Relaxed structures: F-43m ZnS(100) on I4/mmm Ca2ZnN2(001)

4 cells of ZnS(100) on 5 of Ca2ZnN2(001), with [01-1] along [2-10]; the film is strained by +4.9% and +4.9% in the plane and −6.3% along its normal. The learned potential PET-MAD placed the film on the substrate, for up to three pairs of terminations. DFT then relaxed up to 6 Å on each side of the interface, with the rest of the substrate held and the rest of the film rigid, and the same atoms of each slab alone.

The interface (40 Ca, 40 N, 28 S and 48 Zn atoms), relaxed in r2SCAN+rVV10:
156
Lattice="3.5633 7.1265 0 -7.1265 3.5633 0 0 0 56" pbc="T T F"
Ca 0.001 0.002 7.554
Ca -3.562 3.565 7.554
Ca 0.001 3.565 7.554
Ca -3.562 7.128 7.554
Ca 0.001 7.128 7.554
N -1.784 1.784 7.796
N -5.347 5.347 7.796
N -1.784 5.347 7.796
N 1.78 5.347 7.796
N -1.784 8.911 7.796
Zn -1.78 1.784 9.622
Zn -5.344 5.347 9.622
Zn -1.78 5.347 9.622
Zn 1.783 5.347 9.622
Zn -1.78 8.91 9.622
N -1.779 1.78 11.442
N -5.343 5.343 11.442
N -1.779 5.343 11.442
N 1.784 5.343 11.442
N -1.779 8.906 11.442
Ca 0 -0.001 11.645
Ca -3.563 3.562 11.645
Ca 0 3.562 11.645
Ca -3.563 7.126 11.645
Ca 0 7.126 11.645
Ca -1.782 1.782 13.811
Ca -5.345 5.345 13.811
Ca -1.782 5.345 13.811
Ca 1.782 5.345 13.811
Ca -1.782 8.908 13.811
N 0 0 14.024
N -3.563 3.563 14.024
N 0 3.563 14.024
N -3.563 7.127 14.024
N 0 7.127 14.024
Zn 0 0 15.85
Zn -3.563 3.563 15.85
Zn 0 3.563 15.85
Zn -3.563 7.127 15.85
Zn 0 7.127 15.85
N 0 0 17.677
N -3.563 3.563 17.677
N 0 3.563 17.677
N -3.563 7.127 17.677
N 0 7.127 17.677
Ca -1.782 1.782 17.889
Ca -5.345 5.345 17.889
Ca -1.782 5.345 17.889
Ca 1.782 5.345 17.889
Ca -1.782 8.908 17.889
Ca 0 0 20.076
Ca -3.563 3.563 20.076
Ca 0 3.563 20.076
Ca -3.563 7.127 20.076
Ca 0 7.127 20.076
N -1.782 1.782 20.289
N -5.345 5.345 20.289
N -1.782 5.345 20.289
N 1.782 5.345 20.289
N -1.782 8.908 20.289
Zn -1.782 1.782 22.115
Zn -5.345 5.345 22.115
Zn -1.782 5.345 22.115
Zn 1.782 5.345 22.115
Zn -1.782 8.908 22.115
N -1.782 1.782 23.941
N -5.345 5.345 23.941
N -1.782 5.345 23.941
N 1.782 5.345 23.941
N -1.782 8.908 23.941
Ca 0 0 24.154
Ca -3.563 3.563 24.154
Ca 0 3.563 24.154
Ca -3.563 7.127 24.154
Ca 0 7.127 24.154
Ca -5.344 5.342 26.346
Ca 1.79 5.35 26.317
Ca -1.787 8.897 26.317
N 0.004 0.007 26.438
Ca -1.785 1.768 26.353
Ca -1.775 5.352 26.354
N -3.564 7.116 26.437
N 0.002 7.123 26.488
N -3.565 3.562 26.713
N 0.005 3.558 26.715
Zn -7.11 3.57 28.243
Zn -3.569 7.097 28.242
Zn 0.007 7.114 28.307
Zn -3.57 3.552 28.537
Zn 0.017 3.552 28.539
N -3.573 7.099 30.028
N -3.532 10.669 30.029
N 0.011 7.103 30.108
N 0.002 3.519 30.399
N -3.546 3.559 30.398
Ca 1.932 5.409 30.402
Ca -1.91 8.799 30.398
Ca -1.757 1.629 30.545
Ca -1.788 5.455 30.544
Ca -5.338 5.322 30.61
Zn -3.84 3.172 32.259
Zn 0.297 3.914 32.259
S -5.984 3.526 33.071
S -4.683 7.132 33.069
S -2.438 1.725 33.271
S -1.1 5.366 33.27
Zn -3.55 8.889 34.315
Zn 0.014 7.107 34.425
Zn -5.331 5.328 34.459
Zn -1.768 3.546 34.615
S 1.824 6.214 35.655
S -1.796 8.002 35.655
S 0.04 2.638 35.772
S -3.577 4.453 35.772
Zn -0.886 0.846 36.97
Zn -4.466 2.632 36.96
Zn 0.929 4.459 36.96
Zn -2.65 6.245 36.97
S -2.659 1.764 38.225
S -6.222 3.546 38.225
S -0.877 5.327 38.225
S -4.441 7.109 38.225
Zn -1.768 3.546 39.483
Zn -5.331 5.327 39.483
Zn 0.014 7.109 39.483
Zn -3.55 8.89 39.483
S 0.013 2.655 40.742
S -3.55 4.436 40.742
S 1.795 6.218 40.742
S -1.768 8 40.742
Zn -0.877 0.873 42
Zn -4.441 2.655 42
Zn 0.904 4.436 42
Zn -2.659 6.218 42
S -2.659 1.764 43.258
S -6.222 3.546 43.258
S -0.877 5.327 43.258
S -4.441 7.109 43.258
Zn -1.768 3.546 44.494
Zn -5.331 5.327 44.517
Zn 0.014 7.109 44.517
Zn -3.55 8.891 44.494
S 0.001 2.66 45.771
S -3.54 4.43 45.772
S 1.805 6.211 45.772
S -1.781 8.005 45.771
Zn -0.881 0.873 47.047
Zn -4.444 2.655 47.048
Zn 0.901 4.437 47.048
Zn -2.663 6.218 47.047
S -2.722 1.646 48.345
S -6.165 3.67 48.346
S -0.82 5.451 48.346
S -4.503 6.991 48.345
Zn -1.769 3.549 48.475
Zn -3.551 8.894 48.475

The strained slab of F-43m ZnS(100) alone (28 S and 28 Zn atoms), relaxed in r2SCAN+rVV10:
56
Lattice="3.5633 7.1265 0 -7.1265 3.5633 0 0 0 28.8" pbc="T T F"
Zn -4.445 2.655 6.662
Zn 0.899 4.437 6.662
S -2.541 1.705 6.795
S -6.347 3.607 6.797
S -1.002 5.389 6.798
S -4.323 7.051 6.795
Zn -1.769 3.544 8.091
Zn -5.33 5.326 8.091
Zn 0.014 7.108 8.091
Zn -3.551 8.89 8.091
S 0.018 2.663 9.375
S -3.555 4.427 9.377
S 1.789 6.206 9.375
S -1.764 8.011 9.374
Zn -0.877 0.87 10.619
Zn -4.439 2.653 10.641
Zn 0.905 4.433 10.641
Zn -2.657 6.217 10.619
S -2.659 1.76 11.888
S -6.223 3.542 11.888
S -0.878 5.323 11.888
S -4.441 7.105 11.888
Zn -1.768 3.542 13.147
Zn -5.332 5.323 13.147
Zn 0.013 7.105 13.147
Zn -3.55 8.887 13.147
S 0.013 2.651 14.405
S -3.55 4.433 14.405
S 1.795 6.214 14.405
S -1.768 7.996 14.405
Zn -0.878 0.869 15.663
Zn -4.441 2.651 15.663
Zn 0.904 4.433 15.663
Zn -2.659 6.214 15.663
S -2.659 1.76 16.921
S -6.223 3.542 16.921
S -0.878 5.323 16.921
S -4.441 7.105 16.921
Zn -1.769 3.542 18.157
Zn -5.332 5.324 18.18
Zn 0.013 7.105 18.18
Zn -3.55 8.887 18.157
S 0.001 2.656 19.434
S -3.541 4.426 19.435
S 1.804 6.207 19.435
S -1.781 8.001 19.434
Zn -0.882 0.87 20.71
Zn -4.445 2.651 20.711
Zn 0.9 4.433 20.711
Zn -2.664 6.214 20.71
S -2.722 1.643 22.008
S -6.165 3.666 22.009
S -0.821 5.447 22.009
S -4.504 6.988 22.008
Zn -1.77 3.545 22.138
Zn -3.551 8.89 22.138

The interface (40 Ca, 40 N, 28 S and 48 Zn atoms), relaxed in r2SCAN+rVV10:
156
Lattice="3.5633 7.1265 0 -7.1265 3.5633 0 0 0 57.6" pbc="T T F"
Ca 0.001 0.002 7.028
Ca -3.562 3.565 7.028
Ca 0.001 3.565 7.028
Ca -3.562 7.128 7.028
Ca 0.001 7.128 7.028
N -1.784 1.784 7.269
N -5.347 5.347 7.269
N -1.784 5.347 7.269
N 1.78 5.347 7.269
N -1.784 8.911 7.269
Zn -1.78 1.784 9.096
Zn -5.344 5.347 9.096
Zn -1.78 5.347 9.096
Zn 1.783 5.347 9.096
Zn -1.78 8.91 9.096
N -1.779 1.78 10.916
N -5.343 5.343 10.916
N -1.779 5.343 10.916
N 1.784 5.343 10.916
N -1.779 8.906 10.916
Ca 0 -0.001 11.119
Ca -3.563 3.562 11.119
Ca 0 3.562 11.119
Ca -3.563 7.126 11.119
Ca 0 7.126 11.119
Ca -1.782 1.782 13.285
Ca -5.345 5.345 13.285
Ca -1.782 5.345 13.285
Ca 1.782 5.345 13.285
Ca -1.782 8.908 13.285
N 0 0 13.498
N -3.563 3.563 13.498
N 0 3.563 13.498
N -3.563 7.127 13.498
N 0 7.127 13.498
Zn 0 0 15.324
Zn -3.563 3.563 15.324
Zn 0 3.563 15.324
Zn -3.563 7.127 15.324
Zn 0 7.127 15.324
N 0 0 17.151
N -3.563 3.563 17.151
N 0 3.563 17.151
N -3.563 7.127 17.151
N 0 7.127 17.151
Ca -1.782 1.782 17.363
Ca -5.345 5.345 17.363
Ca -1.782 5.345 17.363
Ca 1.782 5.345 17.363
Ca -1.782 8.908 17.363
Ca 0 0 19.55
Ca -3.563 3.563 19.55
Ca 0 3.563 19.55
Ca -3.563 7.127 19.55
Ca 0 7.127 19.55
N -1.782 1.782 19.763
N -5.345 5.345 19.763
N -1.782 5.345 19.763
N 1.782 5.345 19.763
N -1.782 8.908 19.763
Zn -1.782 1.782 21.589
Zn -5.345 5.345 21.589
Zn -1.782 5.345 21.589
Zn 1.782 5.345 21.589
Zn -1.782 8.908 21.589
N -1.782 1.782 23.415
N -5.345 5.345 23.415
N -1.782 5.345 23.415
N 1.782 5.345 23.415
N -1.782 8.908 23.415
Ca 0 0 23.628
Ca -3.563 3.563 23.628
Ca 0 3.563 23.628
Ca -3.563 7.127 23.628
Ca 0 7.127 23.628
Ca -1.782 1.78 25.804
Ca -5.344 5.341 25.82
Ca -1.78 5.346 25.82
Ca 1.78 5.34 25.82
Ca -1.783 8.908 25.82
N -3.564 3.562 25.992
N -0.001 3.563 25.99
N 0.001 7.123 25.993
N -3.563 10.688 25.992
N -3.563 7.125 26.066
Zn 0.002 3.533 27.814
Zn -3.541 3.572 27.817
Zn -0.003 7.142 27.817
Zn 3.539 7.106 27.816
Zn -3.564 7.119 27.905
N 0.01 3.505 29.617
N -3.535 3.571 29.621
N 3.531 7.095 29.62
N -0.013 7.157 29.622
N -3.565 7.114 29.732
Ca -1.784 1.77 29.941
Ca -5.36 5.29 30.009
Ca 1.74 5.313 30.033
Ca -1.741 5.351 30.033
Ca -1.77 8.937 30.009
S -0.001 5.298 32.492
S -5.357 3.518 32.556
Zn -0.711 3.687 33.861
Zn 0.708 6.894 33.873
Zn -4.596 4.836 34.153
Zn -2.533 9.311 34.151
S 0.932 2.607 35.198
S -2.603 4.38 35.199
S 2.601 6.203 35.202
S -0.937 7.979 35.2
Zn -0.034 0.853 36.469
Zn -3.532 2.606 36.47
Zn 1.799 4.39 36.483
Zn -1.805 6.192 36.483
S -1.783 1.728 37.749
S -5.347 3.51 37.718
S -0.003 5.292 37.727
S -3.565 7.073 37.76
Zn -0.892 3.509 38.995
Zn -4.456 5.291 38.995
Zn 0.889 7.073 38.995
Zn -2.674 8.854 38.995
S 0.889 2.619 40.254
S -2.674 4.4 40.254
S 2.671 6.182 40.254
S -0.892 7.963 40.254
Zn -0.002 0.837 41.512
Zn -3.565 2.619 41.512
Zn 1.78 4.4 41.512
Zn -1.783 6.182 41.512
S -1.783 1.728 42.77
S -5.346 3.509 42.77
S -0.002 5.291 42.77
S -3.565 7.073 42.77
Zn -0.892 3.509 44.028
Zn -4.456 5.291 44.028
Zn 0.889 7.073 44.028
Zn -2.674 8.854 44.028
S 0.888 2.619 45.264
S -2.675 4.399 45.298
S 2.67 6.181 45.298
S -0.893 7.964 45.264
Zn 0.011 0.864 46.536
Zn -3.581 2.59 46.54
Zn 1.764 4.372 46.54
Zn -1.771 6.209 46.536
S -1.782 1.73 47.808
S -5.35 3.51 47.808
S -0.005 5.292 47.808
S -3.563 7.075 47.808
Zn -1.342 3.739 48.963
Zn -4.014 5.075 48.96
Zn 1.331 6.857 48.96
Zn -3.124 9.084 48.963
S -2.687 4.391 50.535
S 2.658 6.173 50.535

The strained slab of F-43m ZnS(100) alone (28 S and 28 Zn atoms), relaxed in r2SCAN+rVV10:
56
Lattice="3.5633 7.1265 0 -7.1265 3.5633 0 0 0 32" pbc="T T F"
S -5.367 3.502 6.975
S -0.012 5.279 6.976
Zn -0.67 3.937 8.548
Zn -2.458 9.285 8.546
Zn -4.681 4.827 8.55
Zn 0.66 6.611 8.551
S 0.884 2.6 9.707
S -2.68 4.383 9.704
S 2.662 6.165 9.705
S -0.9 7.948 9.703
Zn -0.038 0.832 10.973
Zn -3.543 2.585 10.972
Zn 1.801 4.367 10.973
Zn -1.819 6.178 10.972
S -1.79 1.709 12.248
S -5.354 3.491 12.215
S -0.01 5.273 12.216
S -3.572 7.053 12.248
Zn -0.899 3.489 13.485
Zn -4.462 5.271 13.485
Zn 0.883 7.052 13.485
Zn -2.681 8.834 13.485
S 0.883 2.598 14.743
S -2.681 4.38 14.743
S 2.664 6.161 14.743
S -0.899 7.943 14.743
Zn -0.008 0.817 16.001
Zn -3.571 2.598 16.001
Zn 1.774 4.38 16.001
Zn -1.79 6.162 16.001
S -1.79 1.708 17.259
S -5.353 3.489 17.259
S -0.008 5.271 17.259
S -3.571 7.052 17.259
Zn -0.899 3.489 18.517
Zn -4.462 5.271 18.517
Zn 0.883 7.052 18.517
Zn -2.681 8.834 18.517
S 0.882 2.599 19.754
S -2.682 4.379 19.787
S 2.663 6.16 19.787
S -0.9 7.944 19.754
Zn 0.004 0.844 21.025
Zn -3.587 2.57 21.029
Zn 1.758 4.351 21.029
Zn -1.777 6.189 21.025
S -1.788 1.71 22.297
S -5.357 3.49 22.297
S -0.012 5.272 22.297
S -3.57 7.055 22.297
Zn -4.02 5.055 23.449
Zn 1.325 6.837 23.449
Zn -1.349 3.719 23.452
Zn -3.13 9.064 23.452
S -2.694 4.371 25.025
S 2.651 6.153 25.025
